Relaxed crystal structures

CrNb11O12 (I4/mmm), relaxed in r2SCAN:
{"group": "I4/mmm", "cell": {"a": 8.39, "c": 8.398}, "sites": [["Cr", "2a", 0, 0, 0], ["Nb", "2b", 0, 0, 0.5], ["Nb", "4c", 0, 0.5, 0], ["Nb", "16n", 0, 0.251, 0.2484], ["O", "8i", 0.2446, 0, 0], ["O", "8j", 0.2497, 0.5, 0], ["O", "8f", 0.25, 0.25, 0.25]]}

FeNb11O12 (I4/mmm), relaxed in r2SCAN:
{"group": "I4/mmm", "cell": {"a": 8.419, "c": 8.37}, "sites": [["Fe", "2a", 0, 0, 0], ["Nb", "2b", 0, 0, 0.5], ["Nb", "4c", 0, 0.5, 0], ["Nb", "16n", 0, 0.2518, 0.2474], ["O", "8i", 0.2504, 0, 0], ["O", "8j", 0.2502, 0.5, 0], ["O", "8f", 0.25, 0.25, 0.25]]}

MnNb11O12 (I4/mmm), relaxed in r2SCAN:
{"group": "I4/mmm", "cell": {"a": 8.436, "c": 8.372}, "sites": [["Mn", "2a", 0, 0, 0], ["Nb", "2b", 0, 0, 0.5], ["Nb", "4c", 0, 0.5, 0], ["Nb", "16n", 0, 0.2523, 0.2478], ["O", "8i", 0.2519, 0, 0], ["O", "8j", 0.2503, 0.5, 0], ["O", "8f", 0.25, 0.25, 0.25]]}

SrTcO3 (Pnma), relaxed in PBEsol:
{"group": "Pnma", "cell": {"a": 5.533, "b": 7.835, "c": 5.564}, "sites": [["Sr", "4c", 0.0144, 0.25, 0.9975], ["Tc", "4b", 0, 0, 0.5], ["O", "4c", 0.4971, 0.25, 0.049], ["O", "8d", 0.2701, 0.0252, 0.73]]}

Nb2VO3 (P4/mmm), relaxed in r2SCAN:
{"group": "P4/mmm", "cell": {"a": 4.154, "c": 8.223}, "sites": [["V", "2f", 0, 0.5, 0], ["Nb", "2h", 0.5, 0.5, 0.2431], ["Nb", "2e", 0, 0.5, 0.5], ["O", "1a", 0, 0, 0], ["O", "1b", 0, 0, 0.5], ["O", "4i", 0, 0.5, 0.2451]]}

Nb13V2O15 (P4/mmm), relaxed in r2SCAN:
{"group": "P4/mmm", "cell": {"a": 4.195, "c": 20.867}, "sites": [["V", "2f", 0, 0.5, 0], ["Nb", "2h", 0.5, 0.5, 0.0959], ["Nb", "4i", 0, 0.5, 0.1954], ["Nb", "2h", 0.5, 0.5, 0.298], ["Nb", "4i", 0, 0.5, 0.3987], ["Nb", "1d", 0.5, 0.5, 0.5], ["O", "1a", 0, 0, 0], ["O", "4i", 0, 0.5, 0.0962], ["O", "2g", 0, 0, 0.1975], ["O", "4i", 0, 0.5, 0.2975], ["O", "2g", 0, 0, 0.3989], ["O", "2e", 0, 0.5, 0.5]]}

Nb2VO3 (P4mm), relaxed in r2SCAN:
{"group": "P4mm", "cell": {"a": 4.155, "c": 12.343}, "sites": [["V", "2c", 0.5, 0, 0], ["V", "1b", 0.5, 0.5, 0.1536], ["Nb", "2c", 0.5, 0, 0.3197], ["Nb", "1b", 0.5, 0.5, 0.4928], ["Nb", "2c", 0.5, 0, 0.6673], ["Nb", "1b", 0.5, 0.5, 0.8367], ["O", "1a", 0, 0, -0.0029], ["O", "2c", 0.5, 0, 0.1574], ["O", "1a", 0, 0, 0.3257], ["O", "2c", 0.5, 0, 0.4951], ["O", "1a", 0, 0, 0.6641], ["O", "2c", 0.5, 0, 0.8361]]}

Nb7V2O9 (P4/mmm), relaxed in r2SCAN:
{"group": "P4/mmm", "cell": {"a": 4.182, "c": 24.888}, "sites": [["V", "2f", 0, 0.5, 0], ["V", "2h", 0.5, 0.5, 0.0719], ["Nb", "4i", 0, 0.5, 0.1584], ["Nb", "2h", 0.5, 0.5, 0.2437], ["Nb", "4i", 0, 0.5, 0.3299], ["Nb", "2h", 0.5, 0.5, 0.4149], ["Nb", "2e", 0, 0.5, 0.5], ["O", "1a", 0, 0, 0], ["O", "4i", 0, 0.5, 0.0789], ["O", "2g", 0, 0, 0.1608], ["O", "4i", 0, 0.5, 0.2455], ["O", "2g", 0, 0, 0.3298], ["O", "4i", 0, 0.5, 0.415], ["O", "1b", 0, 0, 0.5]]}

CrNb5O6 (P4/mmm), relaxed in r2SCAN:
{"group": "P4/mmm", "cell": {"a": 4.18, "c": 8.349}, "sites": [["Cr", "1a", 0, 0, 0], ["Nb", "4i", 0, 0.5, 0.2452], ["Nb", "1b", 0, 0, 0.5], ["O", "2f", 0, 0.5, 0], ["O", "2h", 0.5, 0.5, 0.2479], ["O", "2e", 0, 0.5, 0.5]]}

CrNb5O6 (I4/mmm), relaxed in r2SCAN:
{"group": "I4/mmm", "cell": {"a": 5.893, "c": 8.361}, "sites": [["Cr", "2a", 0, 0, 0], ["Nb", "2b", 0, 0, 0.5], ["Nb", "8f", 0.25, 0.25, 0.25], ["O", "8h", 0.2445, 0.2445, 0], ["O", "4d", 0, 0.5, 0.25]]}

CrNb5O6 (P4/mmm), relaxed in PBEsol:
{"group": "P4/mmm", "cell": {"a": 4.147, "c": 8.288}, "sites": [["Cr", "1a", 0, 0, 0], ["Nb", "4i", 0, 0.5, 0.244], ["Nb", "1b", 0, 0, 0.5], ["O", "2f", 0, 0.5, 0], ["O", "2h", 0.5, 0.5, 0.2472], ["O", "2e", 0, 0.5, 0.5]]}

CrNb5O6 (P4/mmm), relaxed in r2SCAN:
{"group": "P4/mmm", "cell": {"a": 5.897, "c": 4.189}, "sites": [["Cr", "1a", 0, 0, 0], ["Nb", "1c", 0.5, 0.5, 0], ["Nb", "4k", 0.2536, 0.2536, 0.5], ["O", "4j", 0.2448, 0.2448, 0], ["O", "2e", 0, 0.5, 0.5]]}

CrNb6O7 (R-3), relaxed in r2SCAN:
{"group": "R-3", "cell": {"a": 15.639, "c": 7.238}, "sites": [["Cr", "9e", 0.5, 0, 0], ["Nb", "18f", 0.1438, 0.9284, 0.0004], ["Nb", "18f", 0.3569, 0.0698, -0.0003], ["Nb", "18f", 0.5712, 0.2141, -0.004], ["O", "9d", 0.5, 0, 0.5], ["O", "18f", 0.6155, 0.023, 0.162], ["O", "18f", 0.4068, 0.8845, 0.163], ["O", "18f", 0.5713, 0.2147, 0.5009]]}
